Relaxed point defects in Zr2GeMn3 (P63/mmc)

Each is one defect in a periodic cell, named by the atoms that it adds and removes. Nearby atoms may have rearranged, and its site needn't be the most stable one. Unless it was free, the lattice is the bulk crystal's, which may come from another functional.

One Zr vacancy (Ge8Mn24Zr15, net moment 1.4 μB), relaxed in r2SCAN:
47
Lattice="5.3136 0 8.3112 5.3136 0 -8.3112 -5.3136 9.129 0" pbc="T T T"
Mn 3.939 0.753 -6.176
Mn 2.609 3.078 -6.187
Mn 1.273 5.379 -6.199
Mn 0 7.617 -6.204
Zr 5.314 3.004 -4.613
Zr 2.657 7.589 -4.611
Ge 2.678 4.588 -4.137
Ge 0 9.126 -4.109
Zr 2.665 1.563 -3.659
Zr 0 6.122 -3.648
Mn 5.314 1.531 -2.056
Mn 1.276 3.783 -2.109
Mn 4.03 3.779 -2.075
Mn 6.597 3.779 -2.075
Mn 2.652 6.093 -2.064
Mn 3.947 8.336 -2.081
Mn -1.382 8.348 -2.037
Mn 1.382 8.348 -2.037
Zr 2.506 1.622 -0.41
Zr 8.121 1.622 -0.41
Zr 0 6.068 -0.449
Zr 5.314 6.114 -0.443
Ge 5.314 0.006 0.008
Ge 2.726 4.588 0.01
Ge 7.901 4.588 0.01
Ge 5.314 9.101 0.008
Zr 5.314 3.002 0.458
Zr -2.677 7.589 0.465
Zr 2.677 7.589 0.465
Mn 3.922 0.811 2.045
Mn 6.705 0.811 2.045
Mn 1.375 0.753 2.135
Mn 2.705 3.078 2.125
Mn -1.333 5.396 2.086
Mn 1.333 5.396 2.086
Mn 4.041 5.379 2.112
Mn 0 7.6 2.054
Zr 5.314 2.999 3.672
Zr 2.657 7.589 3.7
Ge 0 9.114 4.121
Ge 2.635 4.588 4.174
Zr 0 6.113 4.613
Zr 2.649 1.563 4.652
Mn 5.314 1.508 6.17
Mn 4.037 3.783 6.202
Mn 2.662 6.093 6.247
Mn 1.366 8.336 6.23

One Mn vacancy (Ge8Mn23Zr16, net moment 2 μB), relaxed in r2SCAN:
47
Lattice="5.3136 0 8.3112 5.3136 0 -8.3112 -5.3136 9.129 0" pbc="T T T"
Mn 3.935 0.797 -6.245
Mn 2.655 3.05 -6.227
Mn 1.28 5.361 -6.224
Mn -0.009 7.606 -6.24
Zr 5.298 2.989 -4.661
Zr 2.654 7.571 -4.62
Ge 2.693 4.557 -4.152
Ge -0.006 9.114 -4.162
Zr 2.671 1.534 -3.74
Zr 0.01 6.12 -3.696
Mn 5.279 1.501 -2.078
Mn 1.348 3.766 -2.078
Mn 6.543 3.78 -2.078
Mn 2.667 6.063 -2.078
Mn -1.377 8.335 -2.078
Mn 1.383 8.329 -2.078
Mn 3.944 8.324 -2.078
Zr 7.962 1.568 -0.459
Zr 0.01 6.12 -0.46
Zr 2.671 1.534 -0.416
Zr 5.319 6.14 -0.432
Ge 0.009 0 -0.003
Ge 2.693 4.557 -0.004
Ge 7.955 4.561 -0.006
Ge -0.006 9.114 0.006
Zr 0.015 3.018 0.452
Zr 5.298 2.989 0.505
Zr -2.654 7.568 0.461
Zr 2.654 7.571 0.465
Mn 1.374 0.798 2.082
Mn 3.935 0.797 2.09
Mn 6.688 0.798 2.074
Mn 2.655 3.05 2.071
Mn -1.285 5.354 2.08
Mn 1.28 5.361 2.068
Mn 4.028 5.354 2.076
Mn -0.009 7.606 2.084
Zr 5.329 3.018 3.703
Zr 2.659 7.568 3.695
Ge 5.322 0 4.158
Ge 2.642 4.561 4.162
Zr 2.649 1.568 4.614
Zr 0.005 6.14 4.588
Mn 5.341 1.527 6.233
Mn 4.045 3.771 6.233
Mn 2.642 6.081 6.233
Mn 1.381 8.336 6.233

One Ge vacancy (Ge7Mn24Zr16), relaxed in r2SCAN:
47
Lattice="5.3136 0 8.3112 5.3136 0 -8.3112 -5.3136 9.129 0" pbc="T T T"
Mn 3.957 0.765 -6.328
Mn 0 7.641 -6.339
Mn 2.668 3.035 -6.225
Mn 1.28 5.364 -6.234
Zr 5.314 3.004 -4.624
Zr 2.658 7.579 -4.623
Ge 5.314 0.002 -4.168
Ge 2.654 4.564 -4.156
Zr 2.658 1.55 -3.689
Zr 0 6.125 -3.702
Mn 5.314 1.519 -2.086
Mn 1.28 3.765 -2.077
Mn 4.03 3.765 -2.084
Mn 6.597 3.765 -2.084
Mn 2.668 6.094 -2.086
Mn -1.385 8.342 -2.09
Mn 1.385 8.342 -2.09
Mn 3.957 8.364 -1.983
Zr 2.71 1.581 -0.457
Zr 7.917 1.581 -0.457
Zr 0 6.116 -0.486
Zr 5.314 6.063 -0.442
Ge 5.314 0 0
Ge -2.657 4.564 0
Ge 2.657 4.564 0
Zr 0 3.066 0.441
Zr 5.314 3.012 0.485
Zr -2.604 7.548 0.457
Zr 2.604 7.548 0.457
Mn 1.356 0.765 1.983
Mn 3.929 0.787 2.089
Mn 6.699 0.787 2.089
Mn 2.646 3.035 2.086
Mn -1.283 5.364 2.084
Mn 1.283 5.364 2.084
Mn 4.034 5.364 2.077
Mn 0 7.61 2.086
Zr 5.314 3.004 3.702
Zr 2.656 7.579 3.688
Ge 2.66 4.564 4.156
Ge 0 9.127 4.168
Zr 2.656 1.55 4.623
Zr 0 6.124 4.624
Mn 4.034 3.765 6.234
Mn 2.645 6.094 6.225
Mn 5.314 1.487 6.339
Mn 1.356 8.364 6.328
